Relaxed surfaces of Co16Al12Si4Sr4NaLi (P4mm)

Miller indices refer to the conventional cell with roughly a = 4.0 Å, c = 38.5 Å. A slab's termination, or an adsorbate's site, needn't be the most stable one. Unless it was free, the lattice is the bulk crystal's, which may come from another functional.

A (001) slab (12 Al, 16 Co, 1 Li, 1 Na, 4 Si and 4 Sr atoms, net moment 0.2 μB), relaxed in r2SCAN with the first 31 atoms held:
38
Lattice="3.9593 0 0 0 3.9593 0 0 0 50.8836" pbc="T T F"
Sr 0 0 12.959
Li 1.98 1.98 15.382
Sr 0 0 17.748
Si 1.98 1.98 19.162
Co 1.98 0 20.315
Co 0 1.98 20.314
Al 0 0 21.738
Al 1.98 1.98 21.812
Co 1.98 0 23.23
Co 0 1.98 23.23
Al 0 0 24.662
Al 1.98 1.98 24.67
Co 1.98 0 26.107
Co 0 1.98 26.107
Al 0 0 27.548
Al 1.98 1.98 27.549
Co 1.98 0 28.99
Co 0 1.98 28.991
Al 0 0 30.432
Al 1.98 1.98 30.433
Co 1.98 0 31.873
Co 0 1.98 31.874
Al 0 0 33.311
Al 1.98 1.98 33.318
Co 1.98 0 34.749
Co 0 1.98 34.748
Al 0 0 36.169
Al 1.98 1.98 36.242
Co 1.98 0 37.661
Co 0 1.98 37.662
Si 0 0 38.818
Sr 1.98 1.98 7.749
Si 0 0 9.199
Co 1.98 0 10.318
Co 0 1.98 10.319
Si 1.98 1.98 11.408
Sr 1.98 1.98 40.243
Na 0 0 43.223

A (001) slab (12 Al, 16 Co, 1 Li, 1 Na, 4 Si and 4 Sr atoms), relaxed in r2SCAN with the first 30 atoms held:
38
Lattice="3.9593 0 0 0 3.9593 0 0 0 50.8967" pbc="T T F"
Si 0 0 12.205
Co 1.98 0 13.302
Co 0 1.98 13.302
Si 1.98 1.98 14.406
Sr 0 0 15.937
Li 1.98 1.98 18.359
Sr 0 0 20.726
Si 1.98 1.98 22.139
Co 1.98 0 23.293
Co 0 1.98 23.292
Al 0 0 24.715
Al 1.98 1.98 24.79
Co 1.98 0 26.207
Co 0 1.98 26.208
Al 0 0 27.64
Al 1.98 1.98 27.648
Co 1.98 0 29.085
Co 0 1.98 29.085
Al 0 0 30.526
Al 1.98 1.98 30.527
Co 1.98 0 31.968
Co 0 1.98 31.968
Al 0 0 33.41
Al 1.98 1.98 33.41
Co 1.98 0 34.851
Co 0 1.98 34.851
Al 0 0 36.288
Al 1.98 1.98 36.296
Co 1.98 0 37.726
Co 0 1.98 37.726
Na 0 0 7.718
Sr 1.98 1.98 10.677
Al 0 0 39.151
Al 1.98 1.98 39.222
Co 1.98 0 40.631
Co 0 1.98 40.632
Si 0 0 41.806
Sr 1.98 1.98 43.167

A (101) slab (36 Al, 48 Co, 3 Li, 3 Na, 12 Si and 12 Sr atoms, net moment 1.1 μB), relaxed in r2SCAN with the first 44 atoms held:
114
Lattice="3.9593 0 0 0 38.6647 0 0 0 27.2591" pbc="T T F"
Al 0 6.334 11.411
Co 1.98 7.819 11.564
Si 1.98 27.878 11.639
Si 0 8.969 11.682
Co 0 29.025 11.757
Al 1.98 30.515 11.91
Na 0 13.312 12.129
Co 0 31.926 12.055
Al 1.98 33.358 12.203
Co 0 34.787 12.35
Al 1.98 36.221 12.497
Si 0 17.794 12.59
Co 0 37.655 12.645
Co 1.98 18.885 12.703
Al 1.98 0.425 12.793
Co 0 1.859 12.94
Sr 0 21.506 12.973
Al 1.98 3.296 13.088
Co 0 4.718 13.235
Al 1.98 6.204 13.388
Co 0 7.617 13.533
Sr 0 26.27 13.463
Co 1.98 28.823 13.726
Sr 1.98 10.16 13.795
Al 0 30.238 13.872
Co 1.98 31.722 14.024
Al 0 33.147 14.171
Co 1.98 34.585 14.319
Sr 1.98 16.071 14.403
Al 0 36.018 14.467
Co 1.98 37.453 14.614
Co 0 18.682 14.672
Al 0 0.222 14.762
Si 1.98 19.78 14.785
Co 1.98 1.656 14.909
Al 0 3.086 15.057
Co 1.98 4.516 15.204
Li 1.98 23.713 15.19
Al 0 5.928 15.349
Co 1.98 7.413 15.502
Si 0 8.564 15.621
Si 1.98 27.473 15.577
Co 0 28.619 15.695
Al 1.98 30.109 15.848
Si 1.98 28.556 7.587
Co 0 29.548 7.86
Al 1.98 31.043 7.897
Co 0 32.374 8.149
Na 0 13.874 8.163
Al 1.98 33.816 8.199
Co 0 35.221 8.419
Al 1.98 36.652 8.493
Si 0 18.284 8.648
Co 0 38.072 8.703
Al 1.98 0.838 8.791
Sr 0 21.566 8.766
Co 0 2.26 8.992
Co 1.98 19.215 8.974
Al 1.98 3.693 9.091
Co 0 5.138 9.285
Al 1.98 6.58 9.39
Sr 0 26.757 9.356
Sr 1.98 10.244 9.548
Co 0 7.908 9.677
Co 1.98 29.261 9.787
Al 0 30.709 9.95
Co 1.98 32.156 10.11
Al 0 33.592 10.217
Sr 1.98 16.52 10.399
Co 1.98 35.01 10.403
Al 0 36.442 10.501
Co 1.98 37.862 10.696
Al 0 0.634 10.793
Co 0 19.121 10.786
Si 1.98 20.237 10.922
Co 1.98 2.056 10.99
Li 1.98 23.919 11.029
Al 0 3.49 11.082
Co 1.98 4.917 11.282
Co 0 31.524 15.977
Al 1.98 32.952 16.177
Na 0 13.085 16.323
Co 0 34.386 16.269
Si 0 17.37 16.474
Al 1.98 35.808 16.467
Co 1.98 18.473 16.586
Co 0 37.245 16.563
Al 1.98 0 16.758
Co 0 1.431 16.855
Al 1.98 2.848 17.042
Sr 0 21.114 16.961
Co 0 4.284 17.149
Al 1.98 5.73 17.311
Co 0 7.177 17.473
Co 1.98 28.516 17.586
Sr 0 26.09 17.666
Sr 1.98 9.631 17.893
Al 0 29.86 17.865
Co 1.98 31.301 17.975
Al 0 32.747 18.167
Co 1.98 34.181 18.268
Co 0 18.466 18.361
Al 0 35.604 18.468
Co 1.98 37.035 18.557
Co 1.98 1.22 18.841
Sr 1.98 16.254 18.755
Si 1.98 19.325 18.75
Al 0 38.454 18.766
Al 0 2.624 19.059
Co 1.98 4.065 19.112
Al 0 5.394 19.366
Co 1.98 6.882 19.406
Si 0 7.88 19.675
Li 1.98 21.644 19.935

A (103) slab (36 Al, 48 Co, 3 Li, 3 Na, 12 Si and 12 Sr atoms, net moment 2.3 μB), relaxed in r2SCAN with the first 66 atoms held:
114
Lattice="3.9593 0 0 0 40.2538 0 0 0 30.6577" pbc="T T F"
Al 0 34.207 12.066
Co 0 1.416 12.299
Al 1.98 28.142 12.265
Co 1.98 35.585 12.492
Al 1.98 2.844 12.74
Co 0 15.997 12.658
Co 0 29.497 12.684
Na 0 10.06 12.897
Al 0 36.962 12.917
Si 1.98 17.052 12.984
Sr 0 23.675 12.958
Al 1.98 30.873 13.108
Co 0 4.201 13.159
Co 1.98 38.339 13.342
Co 0 32.245 13.532
Co 1.98 26.127 13.715
Al 0 39.713 13.767
Sr 1.98 6.644 13.914
Al 1.98 33.623 13.958
Al 0 27.487 14.135
Co 1.98 0.833 14.191
Si 0 14.365 14.226
Li 1.98 20.829 14.151
Co 0 35.001 14.383
Co 1.98 15.413 14.55
Al 0 2.19 14.61
Co 1.98 28.912 14.575
Al 1.98 36.378 14.809
Al 0 30.281 14.998
Co 1.98 3.616 15.05
Co 0 37.755 15.234
Sr 0 17.931 15.327
Si 1.98 24.441 15.266
Si 0 4.721 15.392
Co 1.98 31.662 15.424
Co 0 25.542 15.606
Sr 1.98 12.321 15.667
Al 1.98 39.136 15.66
Al 0 33.039 15.849
Al 1.98 26.973 16.048
Co 0 0.248 16.082
Co 1.98 34.416 16.275
Co 0 14.829 16.441
Al 1.98 1.675 16.523
Co 0 28.329 16.467
Na 0 8.892 16.68
Sr 0 22.507 16.741
Al 0 35.794 16.7
Si 1.98 15.884 16.767
Co 0 3.032 16.942
Al 1.98 29.704 16.891
Co 1.98 37.171 17.125
Co 0 31.077 17.315
Co 1.98 24.959 17.498
Al 0 38.544 17.55
Sr 1.98 5.475 17.697
Al 1.98 32.455 17.741
Li 1.98 19.661 17.934
Al 0 26.318 17.918
Si 0 13.197 18.009
Co 1.98 39.918 17.974
Co 0 33.832 18.166
Co 1.98 14.245 18.333
Al 0 1.021 18.393
Co 1.98 27.744 18.358
Al 1.98 35.21 18.592
Si 1.98 27.125 7.618
Co 0 28.041 8.088
Al 1.98 29.485 8.423
Co 0 30.724 8.941
Sr 0 25.057 9.008
Al 1.98 32.124 9.273
Co 0 33.447 9.775
Co 1.98 27.363 9.922
Al 1.98 34.831 10.114
Si 0 15.814 10.331
Li 1.98 22.141 10.432
Al 0 28.732 10.376
Co 0 36.171 10.618
Co 1.98 30.113 10.821
Co 1.98 16.399 10.92
Al 1.98 37.567 10.964
Sr 0 18.865 11.175
Al 0 31.493 11.21
Si 1.98 25.627 11.441
Co 0 38.918 11.461
Co 1.98 32.843 11.669
Al 1.98 0.057 11.814
Sr 1.98 13.645 11.768
Co 0 26.721 11.812
Co 1.98 2.438 18.841
Al 0 29.105 18.844
Co 0 36.574 18.989
Si 0 3.52 19.204
Sr 0 16.63 19.235
Co 1.98 30.498 19.196
Al 1.98 37.925 19.449
Al 0 31.849 19.694
Co 0 39.304 19.839
Sr 1.98 11.461 19.898
Co 1.98 33.247 20.041
Co 0 13.83 20.079
Al 1.98 0.431 20.282
Na 0 7.718 20.39
Al 0 34.587 20.545
Si 1.98 14.482 20.646
Co 0 1.803 20.73
Co 1.98 35.972 20.884
Al 0 37.297 21.386
Sr 1.98 4.115 21.619
Co 1.98 38.699 21.719
Al 0 39.945 22.237
Co 1.98 1.139 22.565
Si 0 2.062 23.029

A (114) slab (48 Al, 64 Co, 4 Li, 4 Na, 16 Si and 16 Sr atoms), relaxed in r2SCAN with the first 55 atoms held:
152
Lattice="5.5993 0 0 0 40.0586 0 0 0 26.0331" pbc="T T F"
Al 0 30.822 11.01
Sr 0 21.54 11.223
Co 1.4 7.156 11.409
Co 4.199 7.155 11.409
Al 0 2.587 11.536
Al 2.8 2.594 11.539
Na 2.8 12.849 11.608
Co 1.4 38.106 11.673
Co 4.199 38.106 11.673
Co 1.4 18.619 11.831
Co 4.199 18.619 11.831
Al 0 33.567 11.809
Al 2.8 33.559 11.807
Li 2.8 23.866 11.9
Co 1.4 28.993 11.935
Co 4.199 28.994 11.935
Al 0 5.331 12.335
Al 2.8 5.401 12.356
Sr 0 15.708 12.441
Co 1.4 0.815 12.479
Co 4.199 0.816 12.479
Sr 0 26.138 12.562
Al 0 36.331 12.614
Al 2.8 36.33 12.614
Co 1.4 31.793 12.75
Co 4.199 31.792 12.75
Si 2.8 17.175 12.868
Si 2.8 27.495 12.957
Si 0 7.875 13.076
Co 1.4 3.576 13.282
Co 4.199 3.575 13.282
Al 0 39.099 13.42
Al 2.8 39.099 13.42
Sr 2.8 9.22 13.468
Si 0 19.287 13.483
Co 1.4 34.555 13.555
Co 4.199 34.555 13.555
Al 0 29.968 13.677
Al 2.8 30.04 13.698
Sr 2.8 20.757 13.911
Co 1.4 6.373 14.097
Co 4.199 6.374 14.097
Al 0 1.812 14.227
Al 2.8 1.804 14.224
Na 0 12.066 14.296
Co 1.4 37.323 14.361
Co 4.199 37.323 14.361
Co 1.4 17.836 14.519
Co 4.199 17.836 14.519
Al 0 32.776 14.495
Al 2.8 32.784 14.497
Li 0 23.083 14.588
Co 1.4 28.211 14.623
Co 4.199 28.21 14.623
Al 2.8 4.548 15.023
Sr 2.8 10.167 7.283
Si 0 8.942 7.352
Co 1.366 5.385 7.859
Co 4.234 5.385 7.86
Al 0 0.536 8.076
Al 2.8 0.537 8.073
Si 0 20.854 8.137
Sr 2.8 22.041 8.145
Co 1.402 36.42 8.105
Co 4.198 36.42 8.105
Al 0 31.584 8.387
Al 2.8 31.578 8.396
Co 1.388 7.696 8.567
Co 4.211 7.696 8.567
Al 0 3.476 8.725
Al 2.8 3.479 8.719
Na 0 13.553 8.879
Co 1.401 38.866 8.946
Co 4.199 38.866 8.946
Al 0 34.521 9.01
Al 2.8 34.517 9.011
Li 0 24.366 9.175
Co 1.327 19.512 9.31
Co 4.273 19.512 9.31
Co 1.38 29.898 9.28
Co 4.219 29.898 9.28
Sr 2.8 16.806 9.449
Co 1.402 1.66 9.689
Co 4.197 1.66 9.689
Al 2.8 6.039 9.702
Al 0 6.139 9.748
Sr 2.8 27.122 9.677
Al 0 37.148 9.941
Al 2.8 37.147 9.942
Co 1.398 32.712 9.991
Co 4.202 32.712 9.991
Si 2.8 8.557 10.214
Si 0 17.978 10.206
Si 0 28.338 10.209
Sr 0 9.879 10.484
Co 1.399 4.314 10.6
Co 4.2 4.314 10.6
Al 0 39.892 10.694
Al 2.8 39.892 10.695
Si 2.8 20.138 10.848
Co 1.4 35.357 10.874
Co 4.2 35.357 10.874
Al 2.8 30.808 10.997
Al 0 4.561 15.036
Co 1.4 0.013 15.16
Co 4.199 0.013 15.16
Sr 2.8 14.889 15.191
Al 0 35.535 15.339
Al 2.8 35.536 15.34
Co 1.4 31.05 15.433
Co 4.199 31.05 15.433
Si 0 16.322 15.507
Sr 2.8 25.466 15.48
Si 2.799 7.031 15.819
Si 0 26.807 15.809
Co 1.402 2.658 16.043
Co 4.197 2.658 16.043
Si 2.8 18.502 16.137
Al 0 38.281 16.091
Al 2.8 38.28 16.093
Al 2.8 29.217 16.289
Al 0 29.32 16.336
Co 1.398 33.706 16.346
Co 4.202 33.706 16.346
Sr 0 8.212 16.354
Co 1.421 5.471 16.755
Co 4.178 5.472 16.755
Sr 0 19.701 16.894
Al 2.8 0.849 17.023
Al 0 0.852 17.023
Na 2.8 11.414 17.04
Co 1.47 16.976 17.04
Co 4.129 16.976 17.04
Co 1.399 36.561 17.088
Co 4.2 36.561 17.088
Li 2.8 22.412 17.287
Al 0 31.882 17.313
Al 2.8 31.885 17.306
Co 1.412 27.642 17.458
Co 4.187 27.642 17.458
Al 0 3.791 17.638
Al 2.8 3.783 17.648
Co 1.398 39.008 17.929
Co 4.202 39.008 17.929
Al 0 34.83 17.962
Al 2.8 34.831 17.958
Co 1.435 29.972 18.173
Co 4.164 29.973 18.173
Sr 0 14.486 18.271
Si 2.8 15.696 18.273
Sr 0 25.041 18.605
Si 2.8 26.304 18.585

A (101) slab (36 Al, 48 Co, 3 Li, 3 Na, 12 Si and 12 Sr atoms, net moment 0.9 μB), relaxed in r2SCAN with the first 47 atoms held:
114
Lattice="3.9593 0 0 0 38.6647 0 0 0 28.5496" pbc="T T F"
Al 1.98 30.515 11.91
Na 0 13.312 12.129
Co 0 31.926 12.055
Al 1.98 33.358 12.203
Co 0 34.787 12.35
Al 1.98 36.221 12.497
Si 0 17.794 12.59
Co 0 37.655 12.645
Co 1.98 18.885 12.703
Al 1.98 0.425 12.793
Co 0 1.859 12.94
Sr 0 21.506 12.973
Al 1.98 3.296 13.088
Co 0 4.718 13.235
Al 1.98 6.204 13.388
Co 0 7.617 13.533
Sr 0 26.27 13.463
Co 1.98 28.823 13.726
Sr 1.98 10.16 13.795
Al 0 30.238 13.872
Co 1.98 31.722 14.024
Al 0 33.147 14.171
Co 1.98 34.585 14.319
Sr 1.98 16.071 14.403
Al 0 36.018 14.467
Co 1.98 37.453 14.614
Co 0 18.682 14.672
Al 0 0.222 14.762
Si 1.98 19.78 14.785
Co 1.98 1.656 14.909
Al 0 3.086 15.057
Co 1.98 4.516 15.204
Li 1.98 23.713 15.19
Al 0 5.928 15.349
Co 1.98 7.413 15.502
Si 0 8.564 15.621
Si 1.98 27.473 15.577
Co 0 28.619 15.695
Al 1.98 30.109 15.848
Co 0 31.52 15.994
Na 0 12.907 16.068
Al 1.98 32.952 16.141
Co 0 34.382 16.288
Al 1.98 35.816 16.436
Si 0 17.388 16.529
Co 1.98 18.479 16.641
Co 0 37.25 16.583
Si 1.98 28.564 7.573
Co 0 29.559 7.851
Al 1.98 31.053 7.882
Co 0 32.382 8.142
Al 1.98 33.822 8.198
Co 0 35.223 8.417
Al 1.98 36.651 8.493
Co 0 38.067 8.702
Al 1.98 0.829 8.788
Co 0 2.244 8.989
Al 1.98 3.671 9.085
Co 0 5.104 9.282
Al 1.98 6.54 9.381
Sr 0 26.784 9.352
Sr 1.98 10.113 9.49
Co 0 7.852 9.668
Co 1.98 29.286 9.77
Al 0 30.722 9.942
Co 1.98 32.16 10.107
Sr 1.98 17.005 10.239
Li 1.98 22.856 10.187
Al 0 33.596 10.215
Co 1.98 35.01 10.405
Al 0 36.441 10.501
Co 1.98 37.859 10.697
Al 0 0.627 10.792
Si 1.98 20.246 10.826
Co 0 19.233 10.921
Co 1.98 2.045 10.991
Al 0 3.469 11.08
Co 1.98 4.893 11.282
Al 0 6.267 11.419
Co 1.98 7.792 11.569
Si 0 8.928 11.646
Si 1.98 27.922 11.599
Co 0 29.031 11.744
Al 1.98 0.005 16.759
Co 0 1.434 16.859
Sr 0 21.063 16.936
Al 1.98 2.852 17.043
Co 0 4.288 17.15
Al 1.98 5.737 17.309
Co 0 7.186 17.473
Co 1.98 28.515 17.586
Sr 0 26.078 17.666
Sr 1.98 9.691 17.911
Al 0 29.86 17.869
Co 1.98 31.308 17.969
Al 0 32.748 18.171
Co 1.98 34.184 18.248
Sr 1.98 15.609 18.281
Al 0 35.604 18.47
Co 1.98 37.034 18.55
Co 0 18.234 18.569
Si 1.98 19.356 18.725
Co 1.98 1.226 18.842
Al 0 38.457 18.774
Al 0 2.631 19.061
Co 1.98 4.075 19.111
Al 0 5.406 19.363
Co 1.98 6.9 19.399
Li 1.98 22.503 19.503
Si 0 7.898 19.668
Co 1.98 17.781 20.265
Si 0 16.824 20.441
Na 0 13.658 20.833
Sr 0 19.735 21.271

A (100) slab (36 Al, 48 Co, 3 Li, 3 Na, 12 Si and 12 Sr atoms, net moment 1.1 μB), relaxed in r2SCAN with the first 38 atoms held:
114
Lattice="3.9593 0 0 0 38.4614 0 0 0 25.2983" pbc="T T F"
Co 1.98 0.004 11.659
Al 0 1.446 11.659
Co 1.98 2.887 11.659
Al 0 4.325 11.659
Co 1.98 5.763 11.659
Al 0 7.183 11.659
Co 1.98 8.675 11.659
Si 0 9.832 11.659
Na 0 14.198 11.659
Si 0 18.703 11.659
Co 1.98 19.8 11.659
Sr 0 22.435 11.659
Sr 0 27.224 11.659
Co 1.98 29.79 11.659
Al 0 31.213 11.659
Co 1.98 32.705 11.659
Al 0 34.137 11.659
Co 1.98 35.583 11.659
Al 0 37.024 11.659
Co 0 0.004 13.639
Al 1.98 1.446 13.639
Co 0 2.887 13.639
Al 1.98 4.332 13.639
Co 0 5.762 13.639
Al 1.98 7.256 13.639
Co 0 8.676 13.639
Sr 1.98 11.233 13.639
Sr 1.98 17.175 13.639
Co 0 19.8 13.639
Si 1.98 20.903 13.639
Li 1.98 24.857 13.639
Si 1.98 28.637 13.639
Co 0 29.789 13.639
Al 1.98 31.287 13.639
Co 0 32.706 13.639
Al 1.98 34.145 13.639
Co 0 35.582 13.639
Al 1.98 37.024 13.639
Sr 0 27.646 7.389
Na 0 14.226 7.52
Sr 0 22.074 7.484
Al 0 1.437 7.632
Al 0 4.292 7.632
Al 0 7.091 7.614
Si 0 9.616 7.582
Al 0 31.285 7.646
Al 0 34.174 7.639
Al 0 37.036 7.634
Co 1.98 0.004 7.694
Co 1.98 2.868 7.703
Co 1.98 5.733 7.727
Co 1.98 8.583 7.736
Si 0 18.786 7.681
Co 1.98 32.725 7.687
Co 1.98 35.605 7.689
Co 1.98 29.946 7.785
Co 1.98 19.747 7.908
Li 1.98 24.875 9.351
Sr 1.98 11.18 9.543
Sr 1.98 17.192 9.592
Si 1.98 28.669 9.641
Al 1.98 34.171 9.644
Al 1.98 37.03 9.648
Co 0 0.004 9.7
Al 1.98 1.436 9.651
Co 0 2.87 9.7
Al 1.98 4.301 9.659
Co 0 5.738 9.701
Al 1.98 7.196 9.689
Co 0 8.652 9.679
Co 0 19.832 9.725
Si 1.98 20.949 9.748
Co 0 29.812 9.684
Al 1.98 31.347 9.693
Co 0 32.733 9.699
Co 0 35.597 9.7
Co 1.98 0.005 15.598
Al 0 1.44 15.649
Co 1.98 2.871 15.597
Co 1.98 5.734 15.601
Al 0 7.113 15.604
Co 1.98 8.646 15.614
Si 0 18.695 15.573
Co 1.98 19.801 15.569
Sr 0 22.463 15.638
Co 1.98 29.818 15.625
Al 0 31.276 15.608
Co 1.98 32.735 15.596
Al 0 34.173 15.637
Co 1.98 35.603 15.597
Al 0 37.036 15.647
Al 0 4.296 15.654
Si 0 9.779 15.656
Sr 0 27.246 15.828
Na 0 14.265 16.048
Co 0 19.996 17.331
Co 0 8.503 17.511
Co 0 0.006 17.604
Co 0 2.863 17.609
Co 0 5.736 17.61
Si 1.98 20.898 17.627
Co 0 29.911 17.571
Co 0 32.749 17.569
Co 0 35.607 17.594
Al 1.98 1.434 17.664
Al 1.98 4.291 17.66
Al 1.98 7.173 17.664
Si 1.98 28.899 17.745
Al 1.98 31.402 17.684
Al 1.98 34.187 17.666
Al 1.98 37.037 17.666
Sr 1.98 10.715 17.948
Sr 1.98 17.832 17.961
Li 1.98 23.385 18.482

A (102) slab (36 Al, 48 Co, 3 Li, 3 Na, 12 Si and 12 Sr atoms, net moment 1.1 μB), relaxed in r2SCAN with the first 54 atoms held:
114
Lattice="3.9593 0 0 0 39.2681 0 0 0 29.3524" pbc="T T F"
Sr 1.98 9.006 11.946
Al 0 38.289 11.912
Al 1.98 29.447 12.112
Co 1.98 0.432 12.202
Sr 0 20.377 12.266
Co 0 30.836 12.398
Al 0 1.84 12.492
Al 1.98 32.246 12.689
Co 1.98 3.249 12.782
Co 0 33.654 12.979
Al 0 4.64 13.069
Sr 1.98 14.826 13.145
Sr 0 25.068 13.232
Al 1.98 35.066 13.269
Co 1.98 6.102 13.37
Si 0 7.235 13.603
Co 0 36.478 13.56
Co 0 17.397 13.674
Co 1.98 27.581 13.75
Si 1.98 18.478 13.896
Al 1.98 37.89 13.851
Al 0 28.975 14.036
Co 0 0.034 14.141
Co 1.98 30.436 14.337
Al 1.98 1.449 14.433
Na 0 11.511 14.483
Al 0 31.839 14.626
Co 0 2.849 14.721
Li 1.98 22.35 14.694
Co 1.98 33.255 14.918
Al 1.98 4.312 15.022
Al 0 34.666 15.208
Co 0 5.703 15.309
Si 0 15.923 15.392
Si 1.98 26.053 15.456
Co 1.98 36.079 15.499
Co 1.98 16.998 15.613
Co 0 27.181 15.688
Sr 1.98 8.208 15.824
Al 0 37.491 15.79
Al 1.98 28.648 15.99
Sr 0 19.578 16.144
Co 1.98 38.902 16.08
Co 0 30.038 16.276
Al 0 1.042 16.37
Al 1.98 31.448 16.567
Co 1.98 2.451 16.66
Al 0 3.841 16.947
Co 0 32.855 16.856
Sr 1.98 14.028 17.023
Sr 0 24.269 17.11
Al 1.98 34.267 17.147
Co 1.98 5.303 17.248
Co 0 35.68 17.438
Si 1.98 27.995 7.579
Co 0 28.952 7.963
Al 1.98 30.422 8.16
Co 0 31.704 8.557
Al 1.98 33.127 8.752
Co 0 34.494 9.116
Sr 0 26.069 9.161
Al 1.98 35.908 9.33
Co 0 37.294 9.694
Co 1.98 28.451 9.852
Al 1.98 38.706 9.915
Al 0 29.857 10.176
Co 0 0.829 10.274
Al 1.98 2.25 10.493
Na 0 12.725 10.509
Co 1.98 31.274 10.485
Al 0 32.688 10.739
Co 0 3.665 10.837
Li 1.98 23.36 10.855
Al 1.98 5.085 11.098
Co 1.98 34.077 11.067
Al 0 35.489 11.309
Co 0 6.427 11.498
Si 0 16.759 11.48
Si 1.98 26.866 11.53
Co 1.98 36.88 11.645
Co 0 27.99 11.796
Co 1.98 17.651 11.889
Si 0 6.415 17.511
Co 0 16.615 17.522
Co 1.98 26.87 17.556
Si 1.98 17.676 17.769
Al 1.98 37.072 17.754
Al 0 28.208 17.964
Co 0 38.484 17.995
Co 1.98 29.626 18.223
Al 1.98 0.606 18.322
Co 0 2.022 18.574
Na 0 10.803 18.552
Li 1.98 21.324 18.553
Al 0 31.039 18.567
Co 1.98 32.459 18.786
Al 1.98 3.442 18.881
Si 0 15.08 19.149
Al 0 33.85 19.149
Co 0 4.855 19.197
Co 1.98 16.139 19.41
Co 1.98 35.266 19.372
Al 0 36.657 19.74
Sr 1.98 7.261 19.867
Co 1.98 38.073 19.949
Sr 0 18.586 20.196
Al 0 0.176 20.309
Co 1.98 1.604 20.504
Al 0 2.895 20.897
Co 1.98 4.373 21.084
Sr 1.98 13.554 21.233
Co 0 15.817 21.185
Si 0 5.336 21.458
Si 1.98 16.552 21.701

A (116) slab (48 Al, 64 Co, 4 Li, 4 Na, 16 Si and 16 Sr atoms, net moment 0.5 μB), relaxed in r2SCAN with the first 55 atoms held:
152
Lattice="5.5993 0 0 0 41.9696 0 0 0 25.484" pbc="T T F"
Co 1.4 3.599 10.98
Co 4.199 3.6 10.98
Sr 2.8 21.68 11.239
Si 2.8 28.484 11.156
Co 1.4 39.172 11.241
Co 4.2 39.172 11.241
Si 2.8 7.89 11.326
Co 1.4 18.705 11.467
Co 4.199 18.705 11.467
Co 1.4 32.773 11.501
Co 4.2 32.772 11.501
Al 0 1.722 11.687
Al 2.8 1.729 11.69
Sr 2.8 15.74 11.699
Sr 0 9.173 11.887
Al 0 37.291 11.947
Al 2.8 37.291 11.947
Co 1.4 6.27 12.146
Co 4.199 6.269 12.146
Li 0 23.9 12.208
Al 0 30.845 12.187
Al 2.8 30.913 12.216
Si 0 17.14 12.311
Co 1.4 41.814 12.395
Co 4.2 41.814 12.395
Co 1.4 35.409 12.653
Co 4.2 35.41 12.653
Al 0 4.341 12.831
Al 2.8 4.408 12.861
Co 1.4 28.981 12.9
Co 4.199 28.98 12.9
Na 2.8 11.89 13.073
Al 0 39.934 13.101
Al 2.8 39.933 13.101
Si 2.8 19.156 13.192
Sr 2.8 26.069 13.156
Al 0 33.525 13.357
Al 2.8 33.532 13.36
Co 1.4 2.48 13.546
Co 4.199 2.479 13.545
Si 0 27.364 13.721
Sr 0 20.559 13.804
Co 1.4 38.052 13.807
Co 4.2 38.052 13.807
Si 0 6.769 13.892
Co 1.4 17.585 14.033
Co 4.199 17.585 14.033
Co 1.4 31.652 14.067
Co 4.199 31.653 14.067
Al 0 0.609 14.256
Al 2.8 0.601 14.253
Sr 0 14.619 14.265
Sr 2.8 8.053 14.452
Al 0 36.17 14.512
Al 2.8 36.17 14.512
Co 1.34 31.736 7.71
Co 4.292 31.765 7.714
Al 0 6.505 7.758
Al 2.8 6.509 7.827
Sr 2.799 28.806 7.86
Al 0 0.13 8.035
Al 2.799 0.131 8.031
Na 2.801 14.389 8.019
Si 2.797 21.436 8.105
Sr 5.596 22.629 8.272
Al 2.797 35.72 8.263
Al 5.597 35.698 8.261
Si 5.594 29.898 8.445
Co 1.386 4.767 8.497
Co 4.213 4.767 8.497
Si 0 9.013 8.744
Co 1.402 40.343 8.722
Co 4.197 40.342 8.721
Sr 0.001 17.256 8.884
Co 1.415 33.892 8.873
Co 4.186 33.902 8.889
Al 0 2.89 9.037
Al 2.8 2.896 9.031
Sr 2.8 10.202 8.988
Co 1.476 19.944 9.089
Co 4.125 19.943 9.086
Al 2.8 38.464 9.303
Al 5.599 38.465 9.302
Li 2.79 24.827 9.512
Co 1.392 7.447 9.564
Co 4.208 7.447 9.564
Al 2.816 31.989 9.647
Al 0 32.11 9.718
Co 1.401 1.03 9.787
Co 4.198 1.03 9.787
Si 2.8 18.298 9.771
Co 1.399 36.588 10.029
Co 4.2 36.588 10.029
Na 0 13.06 10.214
Al 0 5.535 10.32
Al 2.8 5.461 10.296
Co 1.379 30.127 10.31
Co 4.208 30.122 10.324
Sr 5.596 27.277 10.5
Al 0 41.073 10.541
Al 2.8 41.075 10.543
Si 0 20.349 10.697
Al 0.002 34.668 10.762
Al 2.8 34.656 10.763
Co 1.415 5.135 14.714
Co 4.185 5.135 14.714
Si 2.799 15.955 14.81
Al 0.001 29.822 14.788
Al 2.799 29.754 14.759
Co 1.398 40.654 14.935
Co 4.202 40.653 14.935
Co 1.4 34.29 15.194
Co 4.201 34.291 15.193
Al 2.8 3.114 15.353
Al 0 3.235 15.401
Li 2.798 22.822 15.441
Co 1.401 27.851 15.506
Co 4.201 27.853 15.506
Si 0 18.035 15.73
Al 0 38.759 15.653
Al 2.799 38.761 15.652
Na 5.598 10.865 15.768
Al 2.799 32.419 15.9
Al 5.597 32.416 15.906
Sr 0.003 25.089 16.099
Co 1.387 1.273 16.202
Co 4.213 1.273 16.202
Si 2.802 26.287 16.297
Co 1.32 16.381 16.412
Co 4.277 16.381 16.413
Co 1.399 36.902 16.472
Co 4.201 36.904 16.473
Si 2.8 5.346 16.604
Sr 2.798 19.037 16.626
Co 1.412 30.605 16.653
Co 4.185 30.605 16.651
Al 0 41.267 16.877
Al 2.8 41.285 16.866
Li 5.578 21.396 17.137
Al 0 34.933 17.141
Al 2.801 34.933 17.132
Sr 0 6.369 17.213
Al 0 28.795 17.246
Co 1.454 3.504 17.309
Co 4.145 3.505 17.308
Sr 2.799 13.73 17.264
Al 2.8 28.796 17.293
Si 5.598 14.925 17.437
Co 1.402 39.283 17.541
Co 4.196 39.283 17.54
Co 1.398 32.942 17.807
Co 4.201 32.947 17.804
